Relaxed structures from a DFT study of SiOH adsorbed on Si-terminated tetragonal WSi2(112)

They can include metastable forms and reference structures, such as a clean host or a free molecule. Learned potentials proposed many of the starting structures, and made any amorphous part.

A slab (HOSi61W24), relaxed in rev-vdW-DF2 with the first 48 atoms held:
87
Lattice="12.8777 0 0 -3.2607 9.6582 0 0 0 25" pbc="T T F"
Si 3.079 3.092 6
Si 9.518 3.092 6
Si -0.154 6.311 6
Si 6.285 6.311 6
Si 3.051 9.531 6
Si 9.49 9.531 6
Si 5.51 2.3 6.67
Si 11.949 2.3 6.67
Si 2.276 5.519 6.67
Si 8.715 5.519 6.67
Si -0.957 8.739 6.67
Si 5.482 8.739 6.67
W 1.479 1.485 7.322
W 7.918 1.485 7.322
W 4.685 4.705 7.322
W 11.124 4.705 7.322
W 1.451 7.924 7.322
W 7.89 7.924 7.322
Si 3.887 0.671 7.973
Si 10.326 0.671 7.973
Si 0.654 3.89 7.973
Si 7.093 3.89 7.973
Si 3.86 7.109 7.973
Si 10.299 7.109 7.973
Si 3.085 3.098 8.643
Si 9.524 3.098 8.643
Si -0.148 6.317 8.643
Si 6.29 6.317 8.643
Si 3.057 9.537 8.643
Si 9.496 9.537 8.643
W 5.493 2.283 9.294
W 11.932 2.283 9.294
W 2.26 5.503 9.294
W 8.699 5.503 9.294
W -0.973 8.722 9.294
W 5.465 8.722 9.294
Si 1.462 1.468 9.946
Si 7.901 1.468 9.946
Si 4.668 4.688 9.946
Si 11.107 4.688 9.946
Si 1.435 7.907 9.946
Si 7.874 7.907 9.946
Si 3.893 0.676 10.616
Si 10.332 0.676 10.616
Si 0.66 3.896 10.616
Si 7.099 3.896 10.616
Si 3.866 7.115 10.616
Si 10.304 7.115 10.616
W 3.075 3.087 11.28
W 9.511 3.09 11.283
W -0.145 6.311 11.287
W 6.273 6.312 11.282
W 3.05 9.521 11.298
W 9.491 9.539 11.295
Si 5.491 2.303 11.896
Si 11.951 2.295 11.886
Si 2.274 5.499 11.897
Si 8.704 5.519 11.879
Si -0.965 8.724 11.931
Si 5.469 8.741 11.895
Si 1.473 7.871 12.543
Si 1.462 1.484 12.725
Si 7.926 1.484 12.717
Si 11.084 4.679 12.729
Si 7.85 7.882 12.73
Si 4.668 4.661 12.752
W 3.945 0.665 13.186
W 10.349 0.719 13.188
W 0.694 3.931 13.199
W 7.126 3.946 13.183
W 3.888 7.144 13.192
W 10.309 7.129 13.167
Si 3.103 3 13.914
Si 9.484 3.09 13.908
Si -0.216 6.294 13.912
Si 6.271 6.278 13.904
Si 3.098 9.516 13.897
Si 9.362 9.5 13.893
Si 5.801 2.202 14.409
Si 11.876 2.526 14.397
Si 2.607 5.327 14.406
Si 8.818 5.556 14.396
Si 5.724 8.647 14.423
Si -1.281 9.065 14.503
Si 0.902 8.337 14.914
H 2.333 7.684 16.521
O 1.487 8.164 16.456

A slab (HOSi61W24), relaxed in rev-vdW-DF2 with the first 48 atoms held:
87
Lattice="12.8777 0 0 -3.2607 9.6582 0 0 0 25" pbc="T T F"
Si 3.079 3.092 6
Si 9.518 3.092 6
Si -0.154 6.311 6
Si 6.285 6.311 6
Si 3.051 9.531 6
Si 9.49 9.531 6
Si 5.51 2.3 6.67
Si 11.949 2.3 6.67
Si 2.276 5.519 6.67
Si 8.715 5.519 6.67
Si -0.957 8.739 6.67
Si 5.482 8.739 6.67
W 1.479 1.485 7.322
W 7.918 1.485 7.322
W 4.685 4.705 7.322
W 11.124 4.705 7.322
W 1.451 7.924 7.322
W 7.89 7.924 7.322
Si 3.887 0.671 7.973
Si 10.326 0.671 7.973
Si 0.654 3.89 7.973
Si 7.093 3.89 7.973
Si 3.86 7.109 7.973
Si 10.299 7.109 7.973
Si 3.085 3.098 8.643
Si 9.524 3.098 8.643
Si -0.148 6.317 8.643
Si 6.29 6.317 8.643
Si 3.057 9.537 8.643
Si 9.496 9.537 8.643
W 5.493 2.283 9.294
W 11.932 2.283 9.294
W 2.26 5.503 9.294
W 8.699 5.503 9.294
W -0.973 8.722 9.294
W 5.465 8.722 9.294
Si 1.462 1.468 9.946
Si 7.901 1.468 9.946
Si 4.668 4.688 9.946
Si 11.107 4.688 9.946
Si 1.435 7.907 9.946
Si 7.874 7.907 9.946
Si 3.893 0.676 10.616
Si 10.332 0.676 10.616
Si 0.66 3.896 10.616
Si 7.099 3.896 10.616
Si 3.866 7.115 10.616
Si 10.304 7.115 10.616
W 3.071 3.093 11.265
W 9.512 3.091 11.277
W -0.164 6.313 11.279
W 6.288 6.31 11.285
W 3.065 9.516 11.332
W 9.489 9.525 11.266
Si 5.517 2.293 11.886
Si 11.943 2.306 11.875
Si 2.261 5.505 11.86
Si 8.706 5.509 11.883
Si -0.965 8.732 11.883
Si 5.468 8.732 11.982
Si 7.912 7.912 12.632
Si 1.436 1.46 12.742
Si 4.644 4.689 12.726
Si 7.928 1.474 12.769
Si 11.098 4.672 12.75
Si 1.41 7.926 12.751
W 3.886 0.716 13.167
W 10.392 0.706 13.174
W 0.673 3.916 13.178
W 7.126 3.931 13.186
W 3.874 7.095 13.219
W 10.317 7.147 13.19
Si 6.196 0.021 13.93
Si 9.515 3.045 13.896
Si 3.019 3.092 13.873
Si -0.206 6.334 13.892
Si 6.248 6.269 13.905
Si 9.462 9.51 13.884
Si 2.153 5.673 14.328
Si 12.024 2.327 14.384
Si 5.347 2.6 14.402
Si 8.909 5.431 14.391
Si -1.023 8.938 14.405
Si 6.094 8.58 14.627
Si 3.968 8.233 15.427
O 3.292 7.952 16.914
H 3.595 8.517 17.644

A slab (HOSi61W24), relaxed in rev-vdW-DF2 with the first 48 atoms held:
87
Lattice="12.8777 0 0 -3.2607 9.6582 0 0 0 25" pbc="T T F"
Si 3.079 3.092 6
Si 9.518 3.092 6
Si -0.154 6.311 6
Si 6.285 6.311 6
Si 3.051 9.531 6
Si 9.49 9.531 6
Si 5.51 2.3 6.67
Si 11.949 2.3 6.67
Si 2.276 5.519 6.67
Si 8.715 5.519 6.67
Si -0.957 8.739 6.67
Si 5.482 8.739 6.67
W 1.479 1.485 7.322
W 7.918 1.485 7.322
W 4.685 4.705 7.322
W 11.124 4.705 7.322
W 1.451 7.924 7.322
W 7.89 7.924 7.322
Si 3.887 0.671 7.973
Si 10.326 0.671 7.973
Si 0.654 3.89 7.973
Si 7.093 3.89 7.973
Si 3.86 7.109 7.973
Si 10.299 7.109 7.973
Si 3.085 3.098 8.643
Si 9.524 3.098 8.643
Si -0.148 6.317 8.643
Si 6.29 6.317 8.643
Si 3.057 9.537 8.643
Si 9.496 9.537 8.643
W 5.493 2.283 9.294
W 11.932 2.283 9.294
W 2.26 5.503 9.294
W 8.699 5.503 9.294
W -0.973 8.722 9.294
W 5.465 8.722 9.294
Si 1.462 1.468 9.946
Si 7.901 1.468 9.946
Si 4.668 4.688 9.946
Si 11.107 4.688 9.946
Si 1.435 7.907 9.946
Si 7.874 7.907 9.946
Si 3.893 0.676 10.616
Si 10.332 0.676 10.616
Si 0.66 3.896 10.616
Si 7.099 3.896 10.616
Si 3.866 7.115 10.616
Si 10.304 7.115 10.616
W 3.08 3.1 11.295
W 9.516 3.082 11.299
W -0.161 6.31 11.283
W 6.281 6.306 11.28
W 3.06 9.53 11.287
W 9.479 9.531 11.282
Si 5.502 2.285 11.931
Si 11.936 2.301 11.896
Si 2.279 5.514 11.886
Si 8.697 5.522 11.896
Si -0.968 8.738 11.879
Si 5.479 8.718 11.896
Si 7.939 1.432 12.543
Si 1.44 1.444 12.73
Si 4.668 4.702 12.723
Si 11.132 4.703 12.718
Si 1.412 7.897 12.728
Si 7.875 7.881 12.751
W 3.898 0.69 13.168
W 10.354 0.705 13.192
W 0.677 3.939 13.188
W 7.15 3.884 13.185
W 3.9 7.15 13.199
W 10.331 7.166 13.183
Si 2.953 3.061 13.893
Si 9.562 3.075 13.901
Si 6.309 6.218 13.914
Si -0.188 6.309 13.909
Si 2.99 9.512 13.914
Si 9.478 9.498 13.905
Si -0.686 2.207 14.424
Si 9.008 5.422 14.409
Si 2.205 5.745 14.396
Si 5.815 8.546 14.402
Si -0.849 8.771 14.396
Si 5.188 2.624 14.502
Si 7.371 1.897 14.915
H 8.831 1.3 16.521
O 7.955 1.724 16.456

A slab (HOSi61W24), relaxed in rev-vdW-DF2 with the first 48 atoms held:
87
Lattice="12.8777 0 0 -3.2607 9.6582 0 0 0 25" pbc="T T F"
Si 3.079 3.092 6
Si 9.518 3.092 6
Si -0.154 6.311 6
Si 6.285 6.311 6
Si 3.051 9.531 6
Si 9.49 9.531 6
Si 5.51 2.3 6.67
Si 11.949 2.3 6.67
Si 2.276 5.519 6.67
Si 8.715 5.519 6.67
Si -0.957 8.739 6.67
Si 5.482 8.739 6.67
W 1.479 1.485 7.322
W 7.918 1.485 7.322
W 4.685 4.705 7.322
W 11.124 4.705 7.322
W 1.451 7.924 7.322
W 7.89 7.924 7.322
Si 3.887 0.671 7.973
Si 10.326 0.671 7.973
Si 0.654 3.89 7.973
Si 7.093 3.89 7.973
Si 3.86 7.109 7.973
Si 10.299 7.109 7.973
Si 3.085 3.098 8.643
Si 9.524 3.098 8.643
Si -0.148 6.317 8.643
Si 6.29 6.317 8.643
Si 3.057 9.537 8.643
Si 9.496 9.537 8.643
W 5.493 2.283 9.294
W 11.932 2.283 9.294
W 2.26 5.503 9.294
W 8.699 5.503 9.294
W -0.973 8.722 9.294
W 5.465 8.722 9.294
Si 1.462 1.468 9.946
Si 7.901 1.468 9.946
Si 4.668 4.688 9.946
Si 11.107 4.688 9.946
Si 1.435 7.907 9.946
Si 7.874 7.907 9.946
Si 3.893 0.676 10.616
Si 10.332 0.676 10.616
Si 0.66 3.896 10.616
Si 7.099 3.896 10.616
Si 3.866 7.115 10.616
Si 10.304 7.115 10.616
W 3.092 3.079 11.329
W 9.517 3.086 11.264
W -0.163 6.314 11.264
W 6.279 6.31 11.276
W 3.056 9.53 11.284
W 9.48 9.532 11.275
Si 11.942 2.293 11.883
Si 2.283 5.513 11.885
Si 8.71 5.525 11.876
Si -0.976 8.729 11.873
Si 5.474 8.728 11.882
Si 5.494 2.292 11.987
Si 7.942 1.473 12.629
Si 11.081 4.678 12.745
Si 1.41 7.912 12.723
Si 1.439 1.483 12.755
Si 4.697 4.695 12.767
Si 7.865 7.891 12.753
W 3.898 0.657 13.215
W 10.346 0.707 13.189
W 0.652 3.937 13.168
W 7.16 3.925 13.173
W 10.316 7.135 13.176
W 3.892 7.152 13.186
Si 9.492 3.07 13.883
Si 2.966 3.241 13.92
Si -0.213 6.313 13.87
Si 6.282 6.262 13.898
Si 3.01 9.489 13.904
Si 9.452 9.55 13.887
Si 11.89 2.486 14.407
Si 8.798 5.541 14.386
Si 2.119 5.813 14.399
Si 5.674 8.653 14.387
Si -1.057 8.856 14.364
Si 6.128 2.139 14.626
Si 4.012 1.82 15.432
O 3.456 1.689 16.983
H 2.552 1.349 17.1

A slab (HOSi61W24), relaxed in rev-vdW-DF2 with the first 48 atoms held:
87
Lattice="12.8777 0 0 -3.2607 9.6582 0 0 0 25" pbc="T T F"
Si 3.079 3.092 6
Si 9.518 3.092 6
Si -0.154 6.311 6
Si 6.285 6.311 6
Si 3.051 9.531 6
Si 9.49 9.531 6
Si 5.51 2.3 6.67
Si 11.949 2.3 6.67
Si 2.276 5.519 6.67
Si 8.715 5.519 6.67
Si -0.957 8.739 6.67
Si 5.482 8.739 6.67
W 1.479 1.485 7.322
W 7.918 1.485 7.322
W 4.685 4.705 7.322
W 11.124 4.705 7.322
W 1.451 7.924 7.322
W 7.89 7.924 7.322
Si 3.887 0.671 7.973
Si 10.326 0.671 7.973
Si 0.654 3.89 7.973
Si 7.093 3.89 7.973
Si 3.86 7.109 7.973
Si 10.299 7.109 7.973
Si 3.085 3.098 8.643
Si 9.524 3.098 8.643
Si -0.148 6.317 8.643
Si 6.29 6.317 8.643
Si 3.057 9.537 8.643
Si 9.496 9.537 8.643
W 5.493 2.283 9.294
W 11.932 2.283 9.294
W 2.26 5.503 9.294
W 8.699 5.503 9.294
W -0.973 8.722 9.294
W 5.465 8.722 9.294
Si 1.462 1.468 9.946
Si 7.901 1.468 9.946
Si 4.668 4.688 9.946
Si 11.107 4.688 9.946
Si 1.435 7.907 9.946
Si 7.874 7.907 9.946
Si 3.893 0.676 10.616
Si 10.332 0.676 10.616
Si 0.66 3.896 10.616
Si 7.099 3.896 10.616
Si 3.866 7.115 10.616
Si 10.304 7.115 10.616
W 3.088 3.089 11.299
W 9.507 3.093 11.276
W -0.147 6.318 11.286
W 6.281 6.305 11.282
W 3.046 9.528 11.298
W 9.487 9.527 11.273
Si 5.505 2.296 11.903
Si 11.942 2.294 11.88
Si 2.264 5.506 11.93
Si 8.71 5.516 11.886
Si -0.971 8.729 11.891
Si 5.484 8.728 11.895
Si 1.408 7.941 12.535
Si 1.422 1.448 12.731
Si 7.927 1.491 12.728
Si 4.678 4.693 12.733
Si 11.08 4.67 12.745
Si 7.867 7.897 12.759
W 3.934 0.685 13.199
W 10.367 0.709 13.181
W 0.68 3.899 13.17
W 7.115 3.935 13.19
W 10.351 7.135 13.193
W 3.863 7.166 13.193
Si 3.045 2.963 13.893
Si 9.482 3.102 13.904
Si -0.176 6.237 13.909
Si 6.257 6.319 13.909
Si 9.426 9.536 13.895
Si 3.096 9.553 13.89
Si 5.685 2.276 14.445
Si 11.877 2.51 14.395
Si 8.707 5.661 14.404
Si 5.566 8.816 14.425
Si -1.128 9.015 14.403
Si 2.612 5.206 14.505
Si 1.836 7.379 14.912
O 1.698 7.958 16.458
H 1.249 8.82 16.537

A slab (HOSi61W24), relaxed in rev-vdW-DF2 with the first 48 atoms held:
87
Lattice="12.8777 0 0 -3.2607 9.6582 0 0 0 25" pbc="T T F"
Si 3.079 3.092 6
Si 9.518 3.092 6
Si -0.154 6.311 6
Si 6.285 6.311 6
Si 3.051 9.531 6
Si 9.49 9.531 6
Si 5.51 2.3 6.67
Si 11.949 2.3 6.67
Si 2.276 5.519 6.67
Si 8.715 5.519 6.67
Si -0.957 8.739 6.67
Si 5.482 8.739 6.67
W 1.479 1.485 7.322
W 7.918 1.485 7.322
W 4.685 4.705 7.322
W 11.124 4.705 7.322
W 1.451 7.924 7.322
W 7.89 7.924 7.322
Si 3.887 0.671 7.973
Si 10.326 0.671 7.973
Si 0.654 3.89 7.973
Si 7.093 3.89 7.973
Si 3.86 7.109 7.973
Si 10.299 7.109 7.973
Si 3.085 3.098 8.643
Si 9.524 3.098 8.643
Si -0.148 6.317 8.643
Si 6.29 6.317 8.643
Si 3.057 9.537 8.643
Si 9.496 9.537 8.643
W 5.493 2.283 9.294
W 11.932 2.283 9.294
W 2.26 5.503 9.294
W 8.699 5.503 9.294
W -0.973 8.722 9.294
W 5.465 8.722 9.294
Si 1.462 1.468 9.946
Si 7.901 1.468 9.946
Si 4.668 4.688 9.946
Si 11.107 4.688 9.946
Si 1.435 7.907 9.946
Si 7.874 7.907 9.946
Si 3.893 0.676 10.616
Si 10.332 0.676 10.616
Si 0.66 3.896 10.616
Si 7.099 3.896 10.616
Si 3.866 7.115 10.616
Si 10.304 7.115 10.616
W 3.079 3.086 11.265
W 9.531 3.079 11.329
W -0.16 6.31 11.276
W 6.276 6.314 11.264
W 3.041 9.532 11.276
W 9.495 9.53 11.284
Si 5.503 2.293 11.883
Si 2.272 5.525 11.875
Si 8.722 5.513 11.885
Si -0.966 8.728 11.882
Si 5.463 8.728 11.873
Si 11.933 2.292 11.988
Si 1.503 1.473 12.629
Si 4.642 4.678 12.745
Si 7.849 7.911 12.723
Si 7.878 1.483 12.754
Si 11.135 4.695 12.767
Si 1.426 7.891 12.752
W 3.907 0.707 13.189
W 10.337 0.657 13.215
W 0.721 3.924 13.173
W 7.091 3.937 13.167
W 3.877 7.134 13.176
W 10.331 7.152 13.186
Si 3.053 3.07 13.883
Si 9.404 3.24 13.921
Si -0.157 6.263 13.897
Si 6.226 6.313 13.87
Si 3.012 9.549 13.888
Si 9.449 9.489 13.904
Si 5.449 2.488 14.406
Si 2.354 5.545 14.385
Si 8.558 5.814 14.398
Si -0.766 8.653 14.386
Si 5.381 8.857 14.363
Si -0.314 2.138 14.626
Si 10.449 1.819 15.432
O 9.894 1.681 16.983
H 8.989 1.343 17.098
